Relaxed surfaces of Na2TeO4 (Pbam)

Miller indices refer to the conventional cell with roughly a = 5.7 Å, b = 9.7 Å, c = 3.2 Å. A slab's termination, or an adsorbate's site, needn't be the most stable one. Unless it was free, the lattice is the bulk crystal's, which may come from another functional.

A (111) slab (16 Na, 32 O and 8 Te atoms), relaxed in r2SCAN:
56
Lattice="6.4742 0 0 1.4812 10.2555 0 0 0 24.4926" pbc="T T F"
O 1.138 2.959 7.274
O 6.162 7.551 7.636
Na 2.14 7.809 7.589
Na 5.409 2.191 7.793
O 3.59 0.514 8.008
O 3.785 3.689 8.15
O 7.623 9.777 8.142
Te 5.897 9.192 8.411
Te 2.01 4.015 8.464
Na 4.795 5.802 8.53
O 2.279 5.838 8.647
Na 1.429 0.71 8.808
O 4 8.428 8.965
O 6.597 4.447 9.335
O 6.163 1.865 10.074
O 2.124 3.08 10.187
Na 7.197 6.643 10.306
O 6.095 9.059 10.349
Na 3.89 1.6 10.489
O 4.912 6.688 10.841
Te 4.229 8.413 10.911
Te 6.741 3.386 10.961
O 3.666 10.176 10.972
Na 3.236 5.15 11.378
Na 7.84 10.233 11.488
O 2.457 7.742 11.553
O 4.964 3.641 11.837
O 0.969 4.864 11.843
O 4.574 1.065 12.65
O 0.579 2.288 12.656
O 4.567 8.443 12.939
Na 5.658 5.951 13.005
Na 2.307 0.779 13.115
Te 5.276 2.543 13.532
O 3.358 6.009 13.521
Te 2.794 7.772 13.581
O 2.111 9.497 13.651
Na 1.652 4.328 14.004
O 7.403 7.126 14.144
Na 6.301 9.541 14.187
O 3.419 2.849 14.305
O 5.854 4.064 14.418
O 5.419 1.482 15.158
O 3.023 7.757 15.528
Na 4.113 5.218 15.684
O 3.264 0.09 15.845
Na 0.748 0.127 15.963
Te 3.532 1.913 16.029
Te 1.126 6.993 16.082
O 1.758 2.24 16.343
O 5.875 6.407 16.351
O 1.953 5.415 16.485
Na 6.608 3.738 16.7
Na 4.883 8.375 16.903
O 7.335 8.634 16.857
O 4.404 2.97 17.219

A (101) slab (16 Na, 32 O and 8 Te atoms), relaxed in r2SCAN:
56
Lattice="6.4742 0 0 0 9.8884 0 0 0 25.9144" pbc="T T F"
O 1.072 3.52 7.54
Na 4.662 6.422 7.908
O 2.229 6.662 7.913
Na 5.393 2.932 8.215
O 3.706 4.399 8.183
Te 1.945 4.898 8.34
O 3.695 1.345 8.804
O 0.068 5.596 9.045
O 6.252 0.409 9.301
Na 0.817 8.105 9.264
Na 1.504 1.779 9.487
O 4.777 8.062 9.458
Te 4.512 9.87 9.7
O 2.078 4.563 10.278
O 2.617 9.308 10.417
O 6.134 3.349 10.497
Na 3.199 6.885 10.821
Na 3.873 3.22 10.926
Te 0.232 5.064 10.912
O 0.915 6.747 11.324
O 4.67 0.449 11.584
O 4.93 5.558 11.709
O 2.227 1.701 11.807
Te 2.787 0 12.286
Na 6.389 1.906 12.317
Na 5.736 8.063 12.257
O 3.466 8.225 12.74
O 0.558 4.498 12.854
O 1.007 9.442 13.06
O 4.573 3.281 13.174
Te 5.252 4.945 13.629
Na 1.65 6.851 13.598
Na 2.303 3.119 13.657
O 5.812 6.645 14.108
O 3.109 0.614 14.205
O 3.369 5.393 14.33
O 0.649 1.803 14.59
Te 1.333 0.12 15.002
Na 4.166 8.164 14.988
Na 4.84 1.941 15.094
O 1.905 8.293 15.417
O 5.422 4.363 15.497
O 5.961 9.507 15.636
Te 3.527 4.926 16.214
Na 0.06 6.723 16.427
O 3.262 3.117 16.456
O 1.787 5.353 16.613
Na 0.748 3.161 16.65
O 1.497 0.652 16.87
O 4.344 6.289 17.111
Te 6.094 9.842 17.574
Na 2.646 7.876 17.699
O 4.333 9.344 17.732
Na 3.377 1.478 18.006
O 5.81 1.718 18.001
O 0.493 8.464 18.374

A (021) slab (16 Na, 32 O and 8 Te atoms), relaxed in r2SCAN:
56
Lattice="5.6856 0 0 0 11.6678 0 0 0 24.7442" pbc="T T F"
O 2.41 2.1 7.298
O 0.433 7.934 7.298
O 1.53 4.707 7.724
O 1.313 10.541 7.724
Na 3.07 0.093 7.986
Na 5.458 5.927 7.986
Te 2.643 3.477 8.46
Te 0.199 9.311 8.46
Na 0.35 0.973 8.595
Na 2.493 6.807 8.595
O 3.894 4.731 8.97
O 4.634 10.565 8.97
O 3.996 2.063 9.51
O 4.532 7.897 9.51
O 1.635 3.063 10.065
O 1.207 8.897 10.065
O 1.956 0.382 10.175
O 0.887 6.216 10.175
Na 5.353 4.171 10.666
Na 3.175 10.005 10.666
Te 2.871 1.729 11.056
Te 5.657 7.562 11.056
Na 2.504 5.194 11.45
Na 0.339 11.028 11.45
O 4.022 0.437 12.038
O 3.591 3.179 11.956
O 4.506 6.271 12.038
O 4.937 9.013 11.956
O 1.664 1.368 12.706
O 1.179 7.202 12.706
O 0.749 4.46 12.789
O 2.094 10.294 12.789
Na 5.347 2.446 13.294
Na 3.181 8.28 13.294
Te 2.814 0.077 13.689
Te 0.028 5.911 13.689
Na 2.51 3.468 14.078
Na 0.333 9.302 14.078
O 3.729 1.423 14.569
O 4.799 7.257 14.569
O 4.478 4.576 14.679
O 4.05 10.41 14.679
O 1.154 5.576 15.234
O 1.689 11.41 15.234
O 1.051 2.908 15.774
O 1.791 8.742 15.774
Na 5.336 0.833 16.15
Na 3.193 6.667 16.15
Te 5.486 4.163 16.284
Te 3.042 9.997 16.284
Na 2.616 1.713 16.758
Na 0.227 7.547 16.758
O 4.372 2.933 17.02
O 4.156 8.767 17.02
O 5.252 5.54 17.446
O 3.276 11.373 17.446
